Relaxed structures from a DFT study of an adlayer of NO on Pt(111)

They can include metastable forms and reference structures, such as a clean host or a free molecule. Learned potentials proposed many of the starting structures, and made any amorphous part.

A slab (N9O9Pt76), relaxed in rev-vdW-DF2 with the first 38 atoms held:
94
Lattice="12.1874 0 0 -6.0937 10.5546 0 0 0 22.5" pbc="T T F"
Pt 0 0 6
Pt 4.811 0.555 6
Pt 9.622 1.111 6
Pt 2.245 1.667 6
Pt 7.056 2.222 6
Pt -0.321 2.777 6
Pt 4.49 3.333 6
Pt 9.301 3.889 6
Pt 1.924 4.444 6
Pt 6.735 5 6
Pt -0.641 5.555 6
Pt 4.169 6.111 6
Pt -3.207 6.666 6
Pt 1.604 7.222 6
Pt 6.414 7.777 6
Pt -0.962 8.333 6
Pt 3.849 8.888 6
Pt -3.528 9.444 6
Pt 1.283 9.999 6
Pt 3.207 0.37 8.283
Pt 8.018 0.926 8.283
Pt 0.641 1.481 8.283
Pt 5.452 2.037 8.283
Pt 10.263 2.592 8.283
Pt 2.886 3.148 8.283
Pt 7.697 3.703 8.283
Pt 0.321 4.259 8.283
Pt 5.132 4.814 8.283
Pt -2.245 5.37 8.283
Pt 2.566 5.925 8.283
Pt 7.377 6.481 8.283
Pt 0 7.036 8.283
Pt 4.811 7.592 8.283
Pt -2.566 8.147 8.283
Pt 2.245 8.703 8.283
Pt -5.132 9.258 8.283
Pt -0.321 9.814 8.283
Pt 4.49 10.369 8.283
Pt 8.634 2.4 10.521
Pt 0.956 5.757 10.542
Pt -1.599 6.827 10.547
Pt 5.468 9.106 10.548
Pt -1.916 9.632 10.519
Pt 2.883 10.149 10.55
Pt 1.627 0.182 10.557
Pt 6.391 0.758 10.598
Pt 11.199 1.317 10.593
Pt 3.827 1.89 10.597
Pt 1.272 2.942 10.561
Pt 6.094 3.511 10.557
Pt -1.31 4.045 10.591
Pt 3.501 4.653 10.593
Pt 8.31 5.22 10.589
Pt 5.767 6.287 10.558
Pt 3.193 7.39 10.601
Pt -4.179 7.988 10.601
Pt 0.639 8.52 10.645
Pt -0.664 5.61 12.841
Pt 4.859 0.553 12.878
Pt 9.631 1.099 12.858
Pt 4.467 3.303 12.882
Pt 9.316 3.9 12.865
Pt 1.913 4.476 12.854
Pt 6.713 5.048 12.941
Pt -3.217 6.637 12.893
Pt 6.435 7.798 12.883
Pt -0.938 8.336 12.881
Pt 3.837 8.94 12.853
Pt 1.263 9.961 12.925
Pt 6.097 10.533 12.861
Pt 2.237 1.717 12.951
Pt 7.035 2.212 12.955
Pt -0.403 2.805 12.988
Pt 4.101 6.147 12.956
Pt -3.53 9.438 12.957
Pt 1.594 7.283 13.108
N 3.343 0.425 14.224
N 8.126 0.775 14.227
N 0.519 1.402 14.229
N 7.806 3.752 14.215
N 0.336 4.428 14.192
N 4.98 4.731 14.23
N 4.86 7.77 14.198
N -2.465 7.995 14.223
N 1.525 7.165 15.067
O 3.358 0.41 15.423
O 8.165 0.775 15.425
O 0.525 1.349 15.427
O 7.83 3.745 15.415
O 0.362 4.469 15.391
O 4.989 4.701 15.429
O 4.872 7.797 15.399
O -2.453 7.97 15.421
O 1.948 7.964 15.798

A slab (N9O9Pt76), relaxed in rev-vdW-DF2 with the first 38 atoms held:
94
Lattice="12.1874 0 0 -6.0937 10.5546 0 0 0 22.5" pbc="T T F"
Pt 0 0 6
Pt 4.811 0.555 6
Pt 9.622 1.111 6
Pt 2.245 1.667 6
Pt 7.056 2.222 6
Pt -0.321 2.777 6
Pt 4.49 3.333 6
Pt 9.301 3.889 6
Pt 1.924 4.444 6
Pt 6.735 5 6
Pt -0.641 5.555 6
Pt 4.169 6.111 6
Pt -3.207 6.666 6
Pt 1.604 7.222 6
Pt 6.414 7.777 6
Pt -0.962 8.333 6
Pt 3.849 8.888 6
Pt -3.528 9.444 6
Pt 1.283 9.999 6
Pt 3.207 0.37 8.283
Pt 8.018 0.926 8.283
Pt 0.641 1.481 8.283
Pt 5.452 2.037 8.283
Pt 10.263 2.592 8.283
Pt 2.886 3.148 8.283
Pt 7.697 3.703 8.283
Pt 0.321 4.259 8.283
Pt 5.132 4.814 8.283
Pt -2.245 5.37 8.283
Pt 2.566 5.925 8.283
Pt 7.377 6.481 8.283
Pt 0 7.036 8.283
Pt 4.811 7.592 8.283
Pt -2.566 8.147 8.283
Pt 2.245 8.703 8.283
Pt -5.132 9.258 8.283
Pt -0.321 9.814 8.283
Pt 4.49 10.369 8.283
Pt 1.613 0.196 10.511
Pt 11.254 1.312 10.521
Pt 8.646 2.434 10.513
Pt 0.952 5.731 10.514
Pt -1.862 9.615 10.542
Pt 3.845 1.855 10.609
Pt 1.28 2.969 10.642
Pt 6.052 3.501 10.553
Pt -1.282 4.076 10.645
Pt 3.528 4.616 10.559
Pt 8.332 5.188 10.561
Pt 5.757 6.307 10.595
Pt -1.64 6.834 10.573
Pt 3.206 7.431 10.552
Pt -4.178 7.998 10.551
Pt 0.683 8.523 10.553
Pt 2.927 10.23 10.567
Pt 6.442 0.733 10.658
Pt 5.449 9.058 10.7
Pt 9.65 1.188 12.798
Pt 6.638 5.038 12.827
Pt 1.612 7.219 12.842
Pt -3.466 9.476 12.79
Pt 4.939 0.544 12.943
Pt 2.313 1.676 12.945
Pt 7.04 2.224 12.918
Pt 9.258 3.989 12.942
Pt 1.943 4.418 12.884
Pt -0.673 5.544 12.908
Pt 4.209 6.172 12.874
Pt -3.22 6.733 12.9
Pt -0.931 8.366 12.853
Pt -6.068 10.552 12.902
Pt -0.28 2.84 13.012
Pt 4.511 3.317 13.049
Pt 3.917 8.968 13.007
Pt 1.341 10.08 12.992
Pt 6.415 7.854 13.065
N 3.377 0.251 14.203
N 0.662 1.395 14.245
N 10.204 2.58 14.212
N 7.54 3.775 14.188
N 2.672 5.84 14.174
N -0.142 7.04 14.188
N 7.713 7.169 14.4
N 2.529 9.3 14.394
N 4.392 3.421 15.009
O 3.333 0.17 15.402
O 0.672 1.355 15.446
O 10.141 2.495 15.408
O 7.534 3.817 15.393
O 2.651 5.872 15.375
O -0.113 7.076 15.387
O 7.757 7.082 15.577
O 2.481 9.212 15.572
O 4.892 2.682 15.754

A slab (N9O9Pt76), relaxed in rev-vdW-DF2 with the first 38 atoms held:
94
Lattice="12.1874 0 0 -6.0937 10.5546 0 0 0 22.5" pbc="T T F"
Pt 0 0 6
Pt 4.811 0.555 6
Pt 9.622 1.111 6
Pt 2.245 1.667 6
Pt 7.056 2.222 6
Pt -0.321 2.777 6
Pt 4.49 3.333 6
Pt 9.301 3.889 6
Pt 1.924 4.444 6
Pt 6.735 5 6
Pt -0.641 5.555 6
Pt 4.169 6.111 6
Pt -3.207 6.666 6
Pt 1.604 7.222 6
Pt 6.414 7.777 6
Pt -0.962 8.333 6
Pt 3.849 8.888 6
Pt -3.528 9.444 6
Pt 1.283 9.999 6
Pt 3.207 0.37 8.283
Pt 8.018 0.926 8.283
Pt 0.641 1.481 8.283
Pt 5.452 2.037 8.283
Pt 10.263 2.592 8.283
Pt 2.886 3.148 8.283
Pt 7.697 3.703 8.283
Pt 0.321 4.259 8.283
Pt 5.132 4.814 8.283
Pt -2.245 5.37 8.283
Pt 2.566 5.925 8.283
Pt 7.377 6.481 8.283
Pt 0 7.036 8.283
Pt 4.811 7.592 8.283
Pt -2.566 8.147 8.283
Pt 2.245 8.703 8.283
Pt -5.132 9.258 8.283
Pt -0.321 9.814 8.283
Pt 4.49 10.369 8.283
Pt 11.266 1.307 10.517
Pt 3.833 1.83 10.52
Pt 8.679 2.447 10.51
Pt 3.53 4.616 10.534
Pt 0.951 5.723 10.511
Pt -4.196 7.949 10.519
Pt 1.627 0.164 10.575
Pt 6.463 0.743 10.627
Pt 6.115 3.555 10.555
Pt 8.352 5.205 10.621
Pt 5.739 6.292 10.623
Pt -1.629 6.855 10.569
Pt 3.194 7.429 10.569
Pt 0.628 8.542 10.553
Pt -1.883 9.624 10.576
Pt 2.92 10.225 10.558
Pt 1.271 2.974 10.65
Pt -1.282 4.084 10.653
Pt 5.434 9.069 10.667
Pt 9.667 1.166 12.789
Pt 4.531 3.282 12.779
Pt 1.608 7.225 12.762
Pt -3.535 9.454 12.829
Pt 4.887 0.545 12.896
Pt 7.077 2.18 12.86
Pt 1.957 4.401 12.905
Pt -0.646 5.531 12.896
Pt 4.154 6.121 12.936
Pt 6.351 7.85 12.944
Pt -6.081 10.532 12.921
Pt 2.341 1.631 12.968
Pt -0.258 2.808 13.019
Pt 9.267 3.96 12.999
Pt 6.629 5.021 12.992
Pt -3.217 6.688 12.952
Pt -0.894 8.392 12.971
Pt 3.894 8.942 13.013
Pt 1.343 10.051 12.998
N 10.242 2.548 14.225
N 0.1 6.929 14.181
N -2.58 8.312 14.223
N 0.728 1.339 14.262
N 4.04 1.862 14.263
N 7.511 3.588 14.253
N 2.94 5.385 14.347
N 7.223 6.599 14.26
N 2.533 9.315 14.412
O 10.189 2.439 15.42
O 0.197 6.92 15.381
O -2.616 8.351 15.421
O 0.737 1.309 15.462
O 4.095 1.921 15.455
O 7.491 3.542 15.451
O 2.91 5.411 15.528
O 7.251 6.599 15.459
O 2.469 9.216 15.587

A slab (N9O9Pt76), relaxed in rev-vdW-DF2 with the first 38 atoms held:
94
Lattice="12.1874 0 0 -6.0937 10.5546 0 0 0 22.5" pbc="T T F"
Pt 0 0 6
Pt 4.811 0.555 6
Pt 9.622 1.111 6
Pt 2.245 1.667 6
Pt 7.056 2.222 6
Pt -0.321 2.777 6
Pt 4.49 3.333 6
Pt 9.301 3.889 6
Pt 1.924 4.444 6
Pt 6.735 5 6
Pt -0.641 5.555 6
Pt 4.169 6.111 6
Pt -3.207 6.666 6
Pt 1.604 7.222 6
Pt 6.414 7.777 6
Pt -0.962 8.333 6
Pt 3.849 8.888 6
Pt -3.528 9.444 6
Pt 1.283 9.999 6
Pt 3.207 0.37 8.283
Pt 8.018 0.926 8.283
Pt 0.641 1.481 8.283
Pt 5.452 2.037 8.283
Pt 10.263 2.592 8.283
Pt 2.886 3.148 8.283
Pt 7.697 3.703 8.283
Pt 0.321 4.259 8.283
Pt 5.132 4.814 8.283
Pt -2.245 5.37 8.283
Pt 2.566 5.925 8.283
Pt 7.377 6.481 8.283
Pt 0 7.036 8.283
Pt 4.811 7.592 8.283
Pt -2.566 8.147 8.283
Pt 2.245 8.703 8.283
Pt -5.132 9.258 8.283
Pt -0.321 9.814 8.283
Pt 4.49 10.369 8.283
Pt 6.376 0.721 10.548
Pt 8.664 2.393 10.52
Pt -1.288 4.08 10.51
Pt 5.776 6.268 10.522
Pt 1.64 0.161 10.557
Pt 11.232 1.308 10.601
Pt 1.28 2.956 10.553
Pt 6.1 3.479 10.564
Pt 3.524 4.633 10.593
Pt 0.979 5.77 10.554
Pt -1.599 6.824 10.559
Pt 3.19 7.431 10.553
Pt -4.185 7.922 10.55
Pt 0.646 8.519 10.636
Pt 5.474 9.109 10.576
Pt -1.911 9.642 10.552
Pt 2.914 10.194 10.598
Pt 3.833 1.878 10.68
Pt 8.322 5.161 10.665
Pt 7.069 2.166 12.808
Pt -0.282 2.83 12.849
Pt 4.155 6.118 12.832
Pt -3.505 9.376 12.826
Pt 2.308 1.642 12.942
Pt 9.295 3.901 12.91
Pt 2.021 4.462 12.869
Pt -0.619 5.593 12.854
Pt 6.449 7.731 12.858
Pt -0.939 8.309 12.886
Pt 3.861 8.917 12.888
Pt 1.242 9.943 12.896
Pt -6.032 10.522 12.933
Pt 9.672 1.058 12.961
Pt 4.511 3.299 12.983
Pt 6.794 4.943 12.982
Pt -3.211 6.587 12.95
Pt 4.816 0.515 13.105
Pt 1.623 7.27 13.082
N 4.844 7.593 14.143
N 7.933 0.857 14.189
N 10.248 2.661 14.203
N 0.461 4.426 14.17
N -2.561 8.078 14.189
N 1.105 0.904 14.363
N 5.558 4.262 14.389
N 1.567 7.172 15.038
N 4.768 0.531 15.062
O 4.864 7.554 15.349
O 7.899 0.911 15.392
O 10.295 2.674 15.404
O 0.435 4.415 15.37
O -2.591 8.121 15.393
O 1.043 0.947 15.543
O 5.524 4.311 15.57
O 1.961 7.988 15.767
O -0.792 10.314 15.754

A slab (N12O12Pt76), relaxed in rev-vdW-DF2 with the first 38 atoms held:
100
Lattice="12.1874 0 0 -6.0937 10.5546 0 0 0 22.5" pbc="T T F"
Pt 0 0 6
Pt 4.811 0.555 6
Pt 9.622 1.111 6
Pt 2.245 1.667 6
Pt 7.056 2.222 6
Pt -0.321 2.777 6
Pt 4.49 3.333 6
Pt 9.301 3.889 6
Pt 1.924 4.444 6
Pt 6.735 5 6
Pt -0.641 5.555 6
Pt 4.169 6.111 6
Pt -3.207 6.666 6
Pt 1.604 7.222 6
Pt 6.414 7.777 6
Pt -0.962 8.333 6
Pt 3.849 8.888 6
Pt -3.528 9.444 6
Pt 1.283 9.999 6
Pt 3.207 0.37 8.283
Pt 8.018 0.926 8.283
Pt 0.641 1.481 8.283
Pt 5.452 2.037 8.283
Pt 10.263 2.592 8.283
Pt 2.886 3.148 8.283
Pt 7.697 3.703 8.283
Pt 0.321 4.259 8.283
Pt 5.132 4.814 8.283
Pt -2.245 5.37 8.283
Pt 2.566 5.925 8.283
Pt 7.377 6.481 8.283
Pt 0 7.036 8.283
Pt 4.811 7.592 8.283
Pt -2.566 8.147 8.283
Pt 2.245 8.703 8.283
Pt -5.132 9.258 8.283
Pt -0.321 9.814 8.283
Pt 4.49 10.369 8.283
Pt 3.847 1.88 10.522
Pt -1.265 4.072 10.502
Pt 5.804 6.309 10.532
Pt 3.171 7.42 10.534
Pt 1.605 0.223 10.611
Pt 6.406 0.739 10.57
Pt 8.671 2.41 10.562
Pt 1.276 2.963 10.586
Pt 6.093 3.488 10.565
Pt 3.527 4.658 10.588
Pt 8.372 5.182 10.567
Pt 0.96 5.744 10.622
Pt -1.586 6.853 10.596
Pt -4.159 7.984 10.592
Pt 0.636 8.509 10.64
Pt 5.477 9.102 10.557
Pt -1.92 9.605 10.555
Pt 2.915 10.194 10.578
Pt 11.233 1.304 10.656
Pt 4.841 0.568 12.823
Pt 6.788 5.015 12.809
Pt 4.192 6.14 12.828
Pt 3.811 8.897 12.847
Pt 2.275 1.75 12.917
Pt -0.258 2.81 12.93
Pt 4.606 3.385 12.915
Pt 9.305 3.849 12.865
Pt 2.01 4.554 12.929
Pt -0.658 5.619 12.884
Pt -3.265 6.729 12.917
Pt 6.404 7.829 12.896
Pt -3.541 9.483 12.909
Pt 1.241 9.935 12.864
Pt 9.605 1.009 12.972
Pt 7.061 2.188 12.983
Pt 0.012 0.078 13.077
Pt 1.609 7.261 13.074
Pt -0.976 8.38 13.067
N 3.309 0.397 14.187
N 10.286 2.511 14.208
N 3.043 3.282 14.239
N 0.387 4.391 14.215
N -2.341 5.437 14.196
N 4.761 7.603 14.171
N 7.888 0.739 14.278
N 6.273 3.692 14.292
N -4.206 8.021 14.29
N 1.611 7.148 15.037
N -1.09 8.272 15.022
N 6.089 10.443 15.024
O 3.333 0.413 15.392
O 10.255 2.561 15.411
O 3.058 3.271 15.438
O 0.378 4.405 15.416
O -2.344 5.438 15.397
O 4.773 7.588 15.376
O 7.866 0.724 15.476
O 6.284 3.769 15.481
O -4.209 8.025 15.486
O 0.294 0.719 15.783
O 2.041 7.953 15.761
O -0.742 9.099 15.768

A slab (N12O12Pt76), relaxed in rev-vdW-DF2 with the first 38 atoms held:
100
Lattice="12.1874 0 0 -6.0937 10.5546 0 0 0 22.5" pbc="T T F"
Pt 0 0 6
Pt 4.811 0.555 6
Pt 9.622 1.111 6
Pt 2.245 1.667 6
Pt 7.056 2.222 6
Pt -0.321 2.777 6
Pt 4.49 3.333 6
Pt 9.301 3.889 6
Pt 1.924 4.444 6
Pt 6.735 5 6
Pt -0.641 5.555 6
Pt 4.169 6.111 6
Pt -3.207 6.666 6
Pt 1.604 7.222 6
Pt 6.414 7.777 6
Pt -0.962 8.333 6
Pt 3.849 8.888 6
Pt -3.528 9.444 6
Pt 1.283 9.999 6
Pt 3.207 0.37 8.283
Pt 8.018 0.926 8.283
Pt 0.641 1.481 8.283
Pt 5.452 2.037 8.283
Pt 10.263 2.592 8.283
Pt 2.886 3.148 8.283
Pt 7.697 3.703 8.283
Pt 0.321 4.259 8.283
Pt 5.132 4.814 8.283
Pt -2.245 5.37 8.283
Pt 2.566 5.925 8.283
Pt 7.377 6.481 8.283
Pt 0 7.036 8.283
Pt 4.811 7.592 8.283
Pt -2.566 8.147 8.283
Pt 2.245 8.703 8.283
Pt -5.132 9.258 8.283
Pt -0.321 9.814 8.283
Pt 4.49 10.369 8.283
Pt 11.256 1.262 10.537
Pt 3.856 1.898 10.532
Pt 8.65 2.427 10.545
Pt -1.27 4.066 10.506
Pt 3.195 7.403 10.506
Pt -1.917 9.609 10.544
Pt 1.603 0.164 10.551
Pt 6.401 0.725 10.569
Pt 1.283 2.96 10.612
Pt 3.543 4.639 10.584
Pt 8.34 5.176 10.603
Pt 0.955 5.757 10.586
Pt 5.769 6.284 10.593
Pt -1.589 6.876 10.569
Pt -4.167 7.944 10.586
Pt 5.44 9.063 10.606
Pt 2.885 10.182 10.589
Pt 6.097 3.536 10.652
Pt 0.659 8.536 10.675
Pt 4.77 0.596 12.79
Pt 9.642 1.058 12.794
Pt -0.593 5.5 12.838
Pt 2.2 1.676 12.878
Pt 7.025 2.29 12.879
Pt -0.281 2.72 12.903
Pt 9.307 3.849 12.896
Pt 1.877 4.317 12.92
Pt 4.152 6.047 12.88
Pt -3.172 6.662 12.914
Pt 1.566 7.163 12.945
Pt 6.465 7.758 12.892
Pt 3.82 8.883 12.897
Pt -3.518 9.431 12.873
Pt 1.184 10.098 13.039
Pt 6.06 10.517 13.037
Pt 4.478 3.313 13.064
Pt 6.769 4.987 13.079
Pt -0.919 8.302 13.055
N 3.197 0.413 14.156
N 10.307 2.441 14.171
N -2.114 5.382 14.189
N 2.467 5.726 14.235
N 4.871 7.532 14.181
N 2.18 8.732 14.222
N -4.131 7.963 14.272
N 7.207 1.075 14.417
N 4.376 3.421 15.023
N 6.736 5.124 15.029
N -1.079 8.431 14.996
N -5.962 10.482 14.987
O 3.226 0.382 15.36
O 10.253 2.421 15.375
O -2.081 5.368 15.393
O 2.498 5.727 15.433
O 4.874 7.514 15.385
O 2.235 8.714 15.426
O -4.133 7.977 15.469
O 7.345 1.131 15.588
O 5.336 10.438 15.738
O 4.785 2.62 15.767
O 7.368 4.476 15.766
O -0.474 7.806 15.771

A slab (N12O12Pt76), relaxed in rev-vdW-DF2 with the first 38 atoms held:
100
Lattice="12.1874 0 0 -6.0937 10.5546 0 0 0 22.5" pbc="T T F"
Pt 0 0 6
Pt 4.811 0.555 6
Pt 9.622 1.111 6
Pt 2.245 1.667 6
Pt 7.056 2.222 6
Pt -0.321 2.777 6
Pt 4.49 3.333 6
Pt 9.301 3.889 6
Pt 1.924 4.444 6
Pt 6.735 5 6
Pt -0.641 5.555 6
Pt 4.169 6.111 6
Pt -3.207 6.666 6
Pt 1.604 7.222 6
Pt 6.414 7.777 6
Pt -0.962 8.333 6
Pt 3.849 8.888 6
Pt -3.528 9.444 6
Pt 1.283 9.999 6
Pt 3.207 0.37 8.283
Pt 8.018 0.926 8.283
Pt 0.641 1.481 8.283
Pt 5.452 2.037 8.283
Pt 10.263 2.592 8.283
Pt 2.886 3.148 8.283
Pt 7.697 3.703 8.283
Pt 0.321 4.259 8.283
Pt 5.132 4.814 8.283
Pt -2.245 5.37 8.283
Pt 2.566 5.925 8.283
Pt 7.377 6.481 8.283
Pt 0 7.036 8.283
Pt 4.811 7.592 8.283
Pt -2.566 8.147 8.283
Pt 2.245 8.703 8.283
Pt -5.132 9.258 8.283
Pt -0.321 9.814 8.283
Pt 4.49 10.369 8.283
Pt 3.846 1.872 10.522
Pt -1.26 4.074 10.5
Pt 5.804 6.31 10.527
Pt 3.192 7.42 10.498
Pt 1.589 0.215 10.611
Pt 6.426 0.727 10.616
Pt 8.673 2.415 10.555
Pt 1.273 2.957 10.595
Pt 6.089 3.481 10.558
Pt 3.518 4.648 10.595
Pt 8.373 5.19 10.565
Pt 0.962 5.742 10.614
Pt -1.59 6.857 10.6
Pt -4.179 7.997 10.594
Pt 0.62 8.542 10.585
Pt 5.438 9.098 10.606
Pt -1.934 9.61 10.564
Pt 2.907 10.198 10.583
Pt 11.228 1.3 10.661
Pt 4.831 0.579 12.836
Pt 6.785 5.03 12.789
Pt 4.188 6.118 12.806
Pt 1.556 7.17 12.847
Pt 9.592 1.019 12.948
Pt 2.267 1.735 12.924
Pt -0.255 2.801 12.94
Pt 4.594 3.385 12.916
Pt 9.31 3.859 12.856
Pt -0.67 5.601 12.905
Pt -3.278 6.741 12.913
Pt 6.401 7.829 12.923
Pt 3.808 8.876 12.918
Pt -3.553 9.491 12.921
Pt 1.187 9.947 12.947
Pt 7.048 2.244 12.968
Pt 2.006 4.537 12.989
Pt -0.006 0.071 13.108
Pt -1.001 8.355 13.059
N 3.321 0.383 14.206
N 10.286 2.519 14.204
N -2.357 5.441 14.193
N 4.821 7.458 14.21
N 2.125 8.538 14.224
N 7.883 0.894 14.277
N 3.044 3.257 14.259
N 6.252 3.739 14.29
N 0.377 4.383 14.255
N -4.201 8.025 14.302
N -1.083 8.228 15.016
N 6.078 10.447 15.055
O 3.35 0.392 15.411
O 10.249 2.568 15.406
O -2.369 5.434 15.394
O 4.816 7.411 15.409
O 2.149 8.513 15.425
O 7.883 0.9 15.476
O 3.069 3.234 15.458
O 6.267 3.815 15.479
O 0.351 4.383 15.454
O -4.19 8.022 15.497
O 0.288 0.729 15.808
O -0.645 9.004 15.764

A slab (N12O12Pt76), relaxed in rev-vdW-DF2 with the first 38 atoms held:
100
Lattice="12.1874 0 0 -6.0937 10.5546 0 0 0 22.5" pbc="T T F"
Pt 0 0 6
Pt 4.811 0.555 6
Pt 9.622 1.111 6
Pt 2.245 1.667 6
Pt 7.056 2.222 6
Pt -0.321 2.777 6
Pt 4.49 3.333 6
Pt 9.301 3.889 6
Pt 1.924 4.444 6
Pt 6.735 5 6
Pt -0.641 5.555 6
Pt 4.169 6.111 6
Pt -3.207 6.666 6
Pt 1.604 7.222 6
Pt 6.414 7.777 6
Pt -0.962 8.333 6
Pt 3.849 8.888 6
Pt -3.528 9.444 6
Pt 1.283 9.999 6
Pt 3.207 0.37 8.283
Pt 8.018 0.926 8.283
Pt 0.641 1.481 8.283
Pt 5.452 2.037 8.283
Pt 10.263 2.592 8.283
Pt 2.886 3.148 8.283
Pt 7.697 3.703 8.283
Pt 0.321 4.259 8.283
Pt 5.132 4.814 8.283
Pt -2.245 5.37 8.283
Pt 2.566 5.925 8.283
Pt 7.377 6.481 8.283
Pt 0 7.036 8.283
Pt 4.811 7.592 8.283
Pt -2.566 8.147 8.283
Pt 2.245 8.703 8.283
Pt -5.132 9.258 8.283
Pt -0.321 9.814 8.283
Pt 4.49 10.369 8.283
Pt 3.859 1.873 10.501
Pt -1.274 4.075 10.511
Pt 3.189 7.419 10.502
Pt 1.589 0.173 10.55
Pt 6.42 0.735 10.615
Pt 11.258 1.307 10.596
Pt 8.643 2.421 10.574
Pt 1.279 2.978 10.604
Pt 6.103 3.503 10.613
Pt 3.523 4.666 10.574
Pt 8.345 5.164 10.616
Pt 5.82 6.282 10.551
Pt -1.592 6.828 10.607
Pt -4.17 7.959 10.594
Pt 0.611 8.504 10.55
Pt 5.439 9.077 10.593
Pt -1.922 9.6 10.559
Pt 2.905 10.203 10.569
Pt 0.975 5.723 10.666
Pt 9.584 1.052 12.848
Pt 2.242 1.729 12.796
Pt 4.607 3.356 12.827
Pt 4.218 6.156 12.786
Pt 4.85 0.602 12.851
Pt -0.292 2.775 12.931
Pt 9.283 3.865 12.892
Pt -0.605 5.577 12.931
Pt -3.237 6.728 12.921
Pt 1.581 7.219 12.885
Pt 6.442 7.832 12.913
Pt 3.816 8.931 12.909
Pt -3.515 9.512 12.886
Pt 1.224 10.02 12.875
Pt -0.002 0.06 13.044
Pt -0.958 8.381 13.029
Pt 7.06 2.17 13.096
Pt 2.092 4.517 13.128
Pt 6.776 5.022 13.061
N 3.264 0.546 14.159
N 10.184 2.451 14.194
N -2.275 5.445 14.2
N 4.821 7.564 14.173
N 2.1 8.72 14.203
N 0.413 4.268 14.274
N -4.135 8.094 14.28
N 3.503 3.784 14.414
N 6.637 4.849 15.014
N -1.068 8.289 14.982
N 6.085 10.473 14.993
N 7.105 2.237 15.06
O 3.264 0.592 15.366
O 10.143 2.445 15.398
O -2.284 5.445 15.404
O 4.793 7.512 15.377
O 2.114 8.721 15.406
O 0.34 4.238 15.474
O -4.111 8.155 15.475
O 3.548 3.67 15.588
O 0.293 0.76 15.739
O -0.693 9.095 15.732
O 6.62 1.454 15.773
O 7.035 5.607 15.805

A slab (N15O15Pt76), relaxed in rev-vdW-DF2 with the first 38 atoms held:
106
Lattice="12.1874 0 0 -6.0937 10.5546 0 0 0 22.5" pbc="T T F"
Pt 0 0 6
Pt 4.811 0.555 6
Pt 9.622 1.111 6
Pt 2.245 1.667 6
Pt 7.056 2.222 6
Pt -0.321 2.777 6
Pt 4.49 3.333 6
Pt 9.301 3.889 6
Pt 1.924 4.444 6
Pt 6.735 5 6
Pt -0.641 5.555 6
Pt 4.169 6.111 6
Pt -3.207 6.666 6
Pt 1.604 7.222 6
Pt 6.414 7.777 6
Pt -0.962 8.333 6
Pt 3.849 8.888 6
Pt -3.528 9.444 6
Pt 1.283 9.999 6
Pt 3.207 0.37 8.283
Pt 8.018 0.926 8.283
Pt 0.641 1.481 8.283
Pt 5.452 2.037 8.283
Pt 10.263 2.592 8.283
Pt 2.886 3.148 8.283
Pt 7.697 3.703 8.283
Pt 0.321 4.259 8.283
Pt 5.132 4.814 8.283
Pt -2.245 5.37 8.283
Pt 2.566 5.925 8.283
Pt 7.377 6.481 8.283
Pt 0 7.036 8.283
Pt 4.811 7.592 8.283
Pt -2.566 8.147 8.283
Pt 2.245 8.703 8.283
Pt -5.132 9.258 8.283
Pt -0.321 9.814 8.283
Pt 4.49 10.369 8.283
Pt 8.343 5.183 10.528
Pt -1.607 6.844 10.525
Pt -4.16 7.951 10.525
Pt 1.63 0.199 10.573
Pt 6.411 0.739 10.581
Pt 11.248 1.3 10.601
Pt 3.846 1.857 10.616
Pt 8.697 2.403 10.552
Pt 1.294 2.961 10.63
Pt 6.073 3.53 10.569
Pt -1.269 4.066 10.614
Pt 3.525 4.622 10.623
Pt 0.965 5.71 10.551
Pt 5.774 6.284 10.62
Pt 3.218 7.403 10.555
Pt 0.63 8.548 10.556
Pt 5.462 9.056 10.558
Pt -1.925 9.631 10.617
Pt 2.905 10.192 10.582
Pt -0.063 0.114 12.849
Pt 7.014 2.101 12.793
Pt 1.741 7.236 12.76
Pt 9.296 3.807 12.867
Pt 6.697 4.903 12.909
Pt -0.538 5.545 12.875
Pt -3.211 6.661 12.866
Pt 6.363 7.82 12.88
Pt -0.881 8.338 12.894
Pt 3.883 8.928 12.937
Pt -3.559 9.514 12.876
Pt 4.807 0.517 12.998
Pt 9.619 1.1 12.996
Pt 2.27 1.659 13.008
Pt -0.316 2.825 13.028
Pt 4.495 3.34 13.02
Pt 1.975 4.437 13.016
Pt 4.219 6.113 12.992
Pt 1.278 9.972 12.967
N -2.172 5.284 14.147
N 7.679 3.441 14.174
N 7.245 6.442 14.174
N 0.259 7.037 14.159
N -2.514 8.255 14.168
N -5.266 9.398 14.17
N 3.641 8.785 14.95
N 1.622 9.904 14.94
N 4.985 0.78 14.958
N 9.322 1.094 14.982
N 1.995 1.728 14.977
N -0.228 2.675 15.011
N 4.564 3.075 14.992
N 2.001 4.828 14.979
N 3.907 6.367 14.955
O -2.225 5.337 15.348
O 7.738 3.404 15.376
O 7.309 6.452 15.374
O 0.278 7.007 15.361
O -2.538 8.196 15.368
O -5.237 9.356 15.371
O 4.64 0.053 15.802
O 2.22 0.924 15.791
O 10.154 1.068 15.803
O -0.42 3.522 15.79
O 5.179 3.68 15.78
O 4.667 6.184 15.825
O 4.407 9.061 15.79
O 0.931 9.566 15.82
O 2.267 4.094 15.851
